Relaxed crystal structures

Ca3PtO6 (R-3), relaxed in r2SCAN:
{"group": "R-3", "cell": {"a": 9.389, "c": 10.899}, "sites": [["Ca", "18f", 0.0419, 0.2692, 0.2023], ["Pt", "3a", 0, 0, 0], ["Pt", "3b", 0, 0, 0.5], ["O", "18f", 0.0268, 0.1872, 0.4028], ["O", "18f", 0.0273, 0.1806, 0.8945]]}

Ba4Pt6O19 (I23), relaxed in r2SCAN:
{"group": "I23", "cell": {"a": 9.401}, "sites": [["Ba", "8c", 0.1579, 0.1579, 0.1579], ["Pt", "12e", 0.1587, 0, 0.5], ["O", "12d", 0.3612, 0, 0], ["O", "24f", 0.9832, 0.3376, 0.2923], ["O", "2a", 0, 0, 0]]}

La4Pt6O19 (I23), relaxed in r2SCAN:
{"group": "I23", "cell": {"a": 9.064}, "sites": [["La", "8c", 0.1595, 0.1595, 0.1595], ["Pt", "12e", 0.1592, 0, 0.5], ["O", "12d", 0.342, 0, 0], ["O", "24f", 0.9673, 0.3257, 0.2858], ["O", "2a", 0, 0, 0]]}

Na4PtO5 (I4/m), relaxed in r2SCAN:
{"group": "I4/m", "cell": {"a": 7.262, "c": 4.544}, "sites": [["Na", "8h", 0.2027, 0.4026, 0], ["Pt", "2a", 0, 0, 0], ["O", "2b", 0, 0, 0.5], ["O", "8h", 0.0781, 0.7471, 0]]}

K4PtO5 (C2), relaxed in r2SCAN:
{"group": "C2", "cell": {"a": 11.338, "b": 5.423, "c": 7.907, "beta": 134.05}, "sites": [["K", "4c", 0.1037, 0, 0.4008], ["K", "4c", 0.1994, 0.4809, 0.7909], ["Pt", "2a", 0, 0.5227, 0], ["O", "2a", 0, 0.8722, 0], ["O", "4c", 0.0745, 0.5054, 0.3122], ["O", "4c", 0.2191, 0.4631, 0.145]]}

KPtO3 (Pn-3), relaxed in r2SCAN:
{"group": "Pn-3", "origin": 2, "cell": {"a": 9.47}, "sites": [["K", "4b", 0, 0, 0], ["K", "8e", 0.4026, 0.4026, 0.4026], ["Pt", "12g", 0.4075, 0.25, 0.75], ["O", "12f", 0.6113, 0.25, 0.25], ["O", "24h", 0.2549, 0.5888, 0.542]]}

Na3PtO4 (P2/c), relaxed in r2SCAN:
{"group": "P2/c", "cell": {"a": 5.626, "b": 6.41, "c": 5.473, "beta": 109.66}, "sites": [["Pt", "2e", 0, 0.1204, 0.25], ["Na", "2e", 0, 0.6142, 0.25], ["Na", "2f", 0.5, 0.8824, 0.25], ["Na", "2f", 0.5, 0.3837, 0.25], ["O", "4g", 0.1992, 0.1074, -0.0022], ["O", "4g", 0.2232, 0.3305, 0.4671]]}

Na3PtO4 (P2/c), relaxed in r2SCANh:
{"group": "P2/c", "cell": {"a": 5.617, "b": 6.391, "c": 5.446, "beta": 109.55}, "sites": [["Pt", "2e", 0, 0.1204, 0.25], ["Na", "2e", 0, 0.6136, 0.25], ["Na", "2f", 0.5, 0.8834, 0.25], ["Na", "2f", 0.5, 0.3822, 0.25], ["O", "4g", 0.1983, 0.1078, -0.0033], ["O", "4g", 0.2225, 0.3285, 0.4667]]}

PtRhO4 (P2/m), relaxed in r2SCAN:
{"group": "P2/m", "cell": {"a": 4.426, "b": 3.119, "c": 4.594, "beta": 90.11}, "sites": [["Pt", "1a", 0, 0, 0], ["Rh", "1h", 0.5, 0.5, 0.5], ["O", "2m", 0.2817, 0, 0.3341], ["O", "2n", 0.2238, 0.5, 0.8359]]}

K3PtO4 (P2/c), relaxed in r2SCAN:
{"group": "P2/c", "cell": {"a": 6.322, "b": 7.2, "c": 5.728, "beta": 108.14}, "sites": [["Pt", "2e", 0, 0.1035, 0.25], ["K", "2e", 0, 0.6058, 0.25], ["K", "2f", 0.5, 0.9006, 0.25], ["K", "2f", 0.5, 0.3764, 0.25], ["O", "4g", 0.1699, 0.0979, -0.0075], ["O", "4g", 0.2038, 0.2921, 0.4434]]}

K3PtO4 (I4/mmm), relaxed in r2SCAN:
{"group": "I4/mmm", "cell": {"a": 6.341, "c": 6.992}, "sites": [["K", "2a", 0, 0, 0], ["K", "4d", 0, 0.5, 0.25], ["Pt", "2b", 0, 0, 0.5], ["O", "8h", 0.2902, 0.2902, 0]]}

Na3PtO4 (I4/m), relaxed in r2SCAN:
{"group": "I4/m", "cell": {"a": 5.819, "c": 6.28}, "sites": [["Na", "4d", 0, 0.5, 0.25], ["Na", "2b", 0, 0, 0.5], ["Pt", "2a", 0, 0, 0], ["O", "8h", 0.2426, 0.212, 0]]}

K3PtO4 (P4/mmm), relaxed in r2SCAN:
{"group": "P4/mmm", "cell": {"a": 6.249, "c": 3.614}, "sites": [["Pt", "1a", 0, 0, 0], ["K", "1c", 0.5, 0.5, 0], ["K", "2e", 0, 0.5, 0.5], ["O", "4j", 0.2133, 0.2133, 0]]}

K3PtO4 (Pnnm), relaxed in r2SCAN:
{"group": "Pnnm", "cell": {"a": 6.154, "b": 5.646, "c": 9.035}, "sites": [["Pt", "2a", 0, 0, 0], ["K", "2b", 0, 0, 0.5], ["K", "4f", 0, 0.5, 0.2599], ["O", "4e", 0, 0, 0.2094], ["O", "4g", 0.2749, 0.1377, 0]]}

K3PtO4 (C2/m), relaxed in r2SCAN:
{"group": "C2/m", "cell": {"a": 10.875, "b": 5.154, "c": 6.678, "beta": 123.57}, "sites": [["Pt", "2a", 0, 0, 0], ["K", "2d", 0, 0.5, 0.5], ["K", "4i", 0.2387, 0, 0.769], ["O", "4i", 0.028, 0, 0.3027], ["O", "4i", 0.2072, 0, 0.1489]]}

La4Pt6O19 (Pn-3), relaxed in r2SCAN:
{"group": "Pn-3", "origin": 2, "cell": {"a": 9.214}, "sites": [["La", "8e", 0.3975, 0.3975, 0.3975], ["Pt", "12g", 0.4087, 0.25, 0.75], ["O", "12f", 0.5938, 0.25, 0.25], ["O", "24h", 0.2608, 0.579, 0.5367], ["O", "2a", 0.25, 0.25, 0.25]]}

La4Pt6O19 (P-3m1), relaxed in r2SCAN:
{"group": "P-3m1", "cell": {"a": 7.366, "c": 17.175}, "sites": [["La", "2d", "1/3", "2/3", 0.1306], ["La", "6i", 0.1688, 0.8312, 0.3317], ["Pt", "1a", 0, 0, 0], ["Pt", "2d", "1/3", "2/3", 0.6688], ["Pt", "3f", 0.5, 0, 0.5], ["Pt", "6i", 0.8328, 0.1672, 0.1605], ["O", "6i", 0.8613, 0.1387, 0.0514], ["O", "6i", 0.5275, 0.4725, 0.3852], ["O", "6i", 0.1917, 0.8083, 0.7228], ["O", "6i", 0.1392, 0.8608, 0.1854], ["O", "6i", 0.7999, 0.2001, 0.5319], ["O", "6i", 0.4768, 0.5232, 0.8546], ["O", "2d", "1/3", "2/3", 0.2816]]}
